Relaxed structures from a DFT study of self-trapped holes (a peroxide at charge +2) in amorphous InGaZnO4 (cooled at 3 K/ps)

They can include metastable forms and reference structures, such as a clean host or a free molecule. Learned potentials proposed many of the starting structures, and made any amorphous part.

A periodic cell (24 Ga, 24 In, 96 O and 24 Zn atoms), relaxed in r2SCAN:
168
Lattice="12.8569 0 0 0 12.8569 0 0 0 12.8569" pbc="T T T"
Ga 2.191 1.151 0.145
O 3.679 0.097 0.234
In 7.996 3.061 0.225
Zn 2.494 11.248 0.246
O 0.957 12.588 0.34
Zn 10.145 0.011 0.478
O 6.868 9.408 0.512
O 6.397 4.62 0.753
In 5.493 0.829 0.945
O 8.152 6.858 0.861
Zn 3.888 8.835 0.923
Ga 4.567 4.343 0.952
O 0.923 5.354 1.047
O 11.052 6.303 1.053
O 0.102 8.793 1.189
Zn 7.448 11.128 1.222
Zn 0.305 3.482 1.257
In 11.033 10.154 1.35
O 4.306 2.59 1.561
O 7.24 1.751 1.67
O 1.46 1.957 1.696
O 9.331 4.031 1.724
O 9.298 11.556 1.703
Ga 6.953 8.227 1.924
O 11.152 0.713 2.048
O 2.797 10.344 1.989
O 5.997 12.011 2.123
O 3.842 5.494 2.171
Zn 10.347 2.423 2.251
Zn 12.02 7.548 2.29
In 0.268 0.185 2.365
In 7.759 5.325 2.4
Ga 1.988 5.674 2.471
O 5.05 8.893 2.458
Ga 10.816 5.186 2.597
O 12.63 11.018 2.688
O 11.827 3.616 2.802
O 8.184 9.17 2.906
In 1.276 9.314 2.876
O 6.489 6.808 3.091
O 2.297 7.412 3.131
In 4.473 11.072 3.089
In 3.002 2.231 3.206
O 10.964 9.038 3.289
Ga 7.384 2.213 3.418
In 4.422 7.122 3.42
Zn 9.67 12.668 3.358
O 12.288 6.134 3.545
O 3.489 0.108 3.561
O 1.876 4.135 3.632
O 9.476 6.025 3.658
O 9.158 1.772 3.798
O 6.995 3.962 3.813
Zn 9.487 7.995 4.047
O 0.883 0.997 4.31
Ga 7.754 10.081 4.402
O 6.327 1.248 4.548
Zn 0.073 3.766 4.498
In 11.889 10.482 4.691
O 5.988 10.701 4.701
O 8.504 11.734 4.718
O 11.073 12.492 4.825
O 0.54 8.709 4.882
Zn 6.147 5.145 5.071
O 4.322 5.916 5.134
O 3.699 2.703 5.15
O 3.378 10.356 5.189
O 0.953 11.177 5.224
In 2.438 12.605 5.29
Zn 2.805 4.514 5.435
Zn 9.784 2.372 5.482
In 12.734 6.806 5.487
Ga 12.351 0.777 5.558
O 8.357 8.784 5.579
O 11.839 2.57 5.717
Zn 9.597 5.779 5.66
Ga 5.359 2.247 5.771
In 6.754 12.394 5.811
O 0.769 5.018 5.987
O 10.783 7.299 6.027
O 5.451 8.2 6.014
Ga 1.779 9.65 5.994
O 7.623 6.071 6.114
Ga 4.906 9.926 6.1
O 9.593 4.034 6.508
Zn 9.878 12.093 6.453
O 5.912 3.827 6.597
Ga 7.15 7.783 6.669
Ga 4.143 6.791 6.827
O 11.15 10.494 6.756
O 2.794 8.106 6.852
O 5.916 1.022 7.064
O 9.792 1.259 7.109
O 12.675 0.065 7.213
O 2.859 0.206 7.221
Zn 10.617 8.736 7.309
O 3.153 5.092 7.377
O 5.487 11.089 7.37
O 8.164 11.889 7.416
In 7.765 4.481 7.569
O 0.961 9.86 7.671
In 11.268 3.152 7.813
Zn 4.537 3.836 8.033
O 5.535 6.562 8.038
Ga 12.593 11.244 8.068
Zn 1.338 0.956 8.225
In 1.145 4.979 8.202
In 8.078 0.978 8.32
O 7.719 8.519 8.277
O 0.606 7.084 8.438
In 4.534 0.262 8.507
O 0.485 2.676 8.528
Ga 1.875 8.346 8.493
O 11.916 4.998 8.589
O 7.577 2.892 8.832
In 7.083 10.641 8.788
O 8.806 5.688 8.886
O 3.887 2.244 8.963
O 10.534 8.22 9.193
Ga 8.833 7.439 9.314
O 1.09 12.194 9.419
O 2.928 9.401 9.513
O 6.448 12.739 9.499
Zn 11.897 6.697 9.616
O 11.658 10.992 9.658
Ga 5.036 6.293 9.779
O 10.565 3.053 9.858
O 5.168 4.443 9.883
O 3.288 6.834 10.023
Ga 2.331 11.011 10.053
O 3.808 12.114 10.247
O 8.896 0.539 10.266
O 1.709 4.572 10.273
O 5.684 9.918 10.264
Zn 6.73 3.438 10.444
Zn 9.729 4.729 10.367
O 8.379 10.299 10.445
In 0.152 2.96 10.639
In 3.403 3.314 10.67
In 10.346 9.945 10.819
Ga 10.25 1.601 10.928
O 12.002 1.109 11.037
Zn 3.932 8.571 10.993
Ga 7.242 0.439 11.087
O 8.492 7.412 11.13
O 10.825 6.096 11.329
O 5.788 7.142 11.253
In 12.731 12.057 11.28
In 7.088 8.916 11.428
Ga 5.063 11.322 11.363
O 1.952 2.057 11.475
O 8.114 4.426 11.484
Ga 2.376 6.071 11.517
O 0.574 6.812 11.519
O 1.309 10.422 11.586
O 6.505 1.995 11.797
Zn 7.041 5.95 12.195
O 3.565 4.698 12.267
Zn 1.069 8.569 12.345
O 4.03 10.161 12.334
O 6.47 12.146 12.3
O 12.276 3.823 12.391
O 11.073 11.397 12.418
Ga 12.324 5.674 12.54
O 9.561 1.7 12.645
Ga 9.736 7.106 12.606
O 2.87 7.71 12.582
O 10.364 8.84 12.641

A periodic cell (24 Ga, 24 In, 96 O and 24 Zn atoms, charge +1, net moment 1 μB), relaxed in HSE06:
168
Lattice="12.8569 0 0 0 12.8569 0 0 0 12.8569" pbc="T T T"
Ga 2.208 1.164 0.186
In 8.005 3.075 0.237
Zn 2.504 11.271 0.247
O 3.686 0.106 0.265
O 0.959 12.613 0.353
Zn 10.169 0.048 0.503
O 6.844 9.406 0.479
O 6.383 4.634 0.76
In 5.517 0.839 0.912
O 8.15 6.871 0.863
Zn 3.904 8.867 0.899
Ga 4.558 4.342 0.961
O 0.921 5.343 1.078
O 11.038 6.312 1.073
O 0.102 8.815 1.216
Zn 7.473 11.099 1.235
Zn 0.303 3.475 1.316
In 11.049 10.188 1.368
O 4.299 2.585 1.556
O 7.229 1.782 1.669
O 1.477 1.954 1.741
O 9.322 4.048 1.748
O 9.32 11.574 1.711
Ga 6.921 8.236 1.899
O 2.808 10.357 2.001
O 11.173 0.731 2.075
O 6.017 12.026 2.091
O 3.819 5.473 2.187
Zn 10.351 2.438 2.291
Zn 11.968 7.587 2.295
In 0.272 0.179 2.376
In 7.751 5.334 2.403
O 5.036 8.877 2.446
Ga 1.971 5.666 2.506
Ga 10.805 5.204 2.619
O 12.671 11.012 2.74
O 11.812 3.642 2.846
O 8.118 9.242 2.86
In 1.305 9.295 2.87
In 4.488 11.118 3.042
O 6.488 6.819 3.071
In 3.034 2.216 3.219
O 2.298 7.401 3.151
O 10.929 9.068 3.293
Ga 7.376 2.228 3.417
In 4.422 7.102 3.395
Zn 9.646 12.664 3.381
O 12.293 6.163 3.527
O 3.494 0.093 3.606
O 1.864 4.141 3.686
O 9.475 6.064 3.671
O 9.145 1.771 3.8
O 6.997 3.977 3.815
Zn 9.396 8.037 3.961
O 0.877 0.93 4.326
Ga 7.684 10.101 4.385
Zn 0.07 3.746 4.55
O 6.352 1.261 4.571
In 11.891 10.471 4.71
O 5.919 10.729 4.68
O 8.449 11.732 4.736
O 0.548 8.738 4.864
O 11.037 12.457 4.854
O 3.743 2.722 5.123
Zn 6.167 5.156 5.097
O 4.343 5.947 5.139
O 3.304 10.368 5.298
In 2.435 12.558 5.313
Zn 2.85 4.512 5.431
In 12.755 6.819 5.431
O 0.873 11.218 5.428
Zn 9.781 2.394 5.465
O 8.288 8.772 5.504
Ga 12.354 0.708 5.565
O 11.845 2.51 5.714
Zn 9.619 5.832 5.681
Ga 5.384 2.265 5.776
In 6.729 12.402 5.83
O 0.695 5.036 6.06
O 7.636 6.091 6.141
O 10.87 7.266 6.142
O 5.426 8.233 6.082
Ga 1.724 9.643 6.071
Ga 4.883 9.955 6.105
O 9.632 4.052 6.504
Zn 9.857 12.046 6.466
O 5.946 3.833 6.613
Ga 7.149 7.806 6.672
Ga 4.135 6.809 6.831
O 11.15 10.485 6.783
O 2.708 8.036 6.878
O 5.905 1.038 7.075
O 9.79 1.322 7.149
O 2.848 0.266 7.22
O 12.584 0.111 7.287
O 5.528 11.11 7.346
O 3.152 5.065 7.36
Zn 10.789 8.712 7.403
O 8.165 11.94 7.431
In 7.818 4.496 7.563
O 0.856 9.756 7.733
In 11.224 2.94 7.79
Zn 4.575 3.861 8.05
O 5.5 6.554 8.054
Ga 12.576 11.249 8.092
Zn 1.305 0.96 8.224
In 1.189 4.935 8.208
In 8.053 1.009 8.325
O 7.754 8.539 8.265
In 4.516 0.31 8.518
O 0.434 2.732 8.546
Ga 1.845 8.28 8.534
O 11.8 4.987 8.593
O 0.594 6.979 8.574
O 7.602 2.929 8.836
In 7.096 10.662 8.782
O 8.813 5.722 8.892
O 3.887 2.278 8.988
Ga 8.863 7.471 9.319
O 10.579 8.235 9.278
O 1.087 12.178 9.41
O 2.888 9.382 9.515
O 6.446 12.768 9.493
O 11.652 11.003 9.695
Ga 5.023 6.299 9.792
O 10.64 3.122 9.86
O 5.161 4.454 9.916
Zn 11.992 6.837 9.872
O 3.268 6.821 10.04
Ga 2.329 11.004 10.058
O 5.699 9.931 10.239
O 3.809 12.104 10.22
O 8.894 0.619 10.263
O 1.673 4.559 10.277
Zn 6.734 3.449 10.45
Zn 9.692 4.763 10.38
O 8.38 10.31 10.44
In 0.195 2.925 10.708
In 3.401 3.341 10.683
Ga 10.262 1.653 10.931
In 10.333 9.987 10.859
O 12.001 1.109 11.007
Zn 3.923 8.577 10.983
Ga 7.241 0.462 11.078
O 8.504 7.438 11.134
O 5.787 7.159 11.247
Ga 5.073 11.326 11.334
In 12.733 12.063 11.288
O 10.832 6.086 11.371
In 7.085 8.923 11.404
O 1.987 2.065 11.509
O 8.108 4.435 11.504
Ga 2.374 6.089 11.549
O 0.55 6.81 11.568
O 1.311 10.446 11.599
O 6.519 2.009 11.808
Zn 7.033 5.966 12.21
O 3.542 4.709 12.279
O 4.028 10.173 12.303
O 6.459 12.165 12.271
O 12.294 3.806 12.428
Zn 1.069 8.594 12.38
O 11.091 11.419 12.446
O 9.583 1.737 12.645
Ga 12.319 5.65 12.609
Ga 9.731 7.136 12.621
O 2.857 7.724 12.583
O 10.38 8.863 12.662
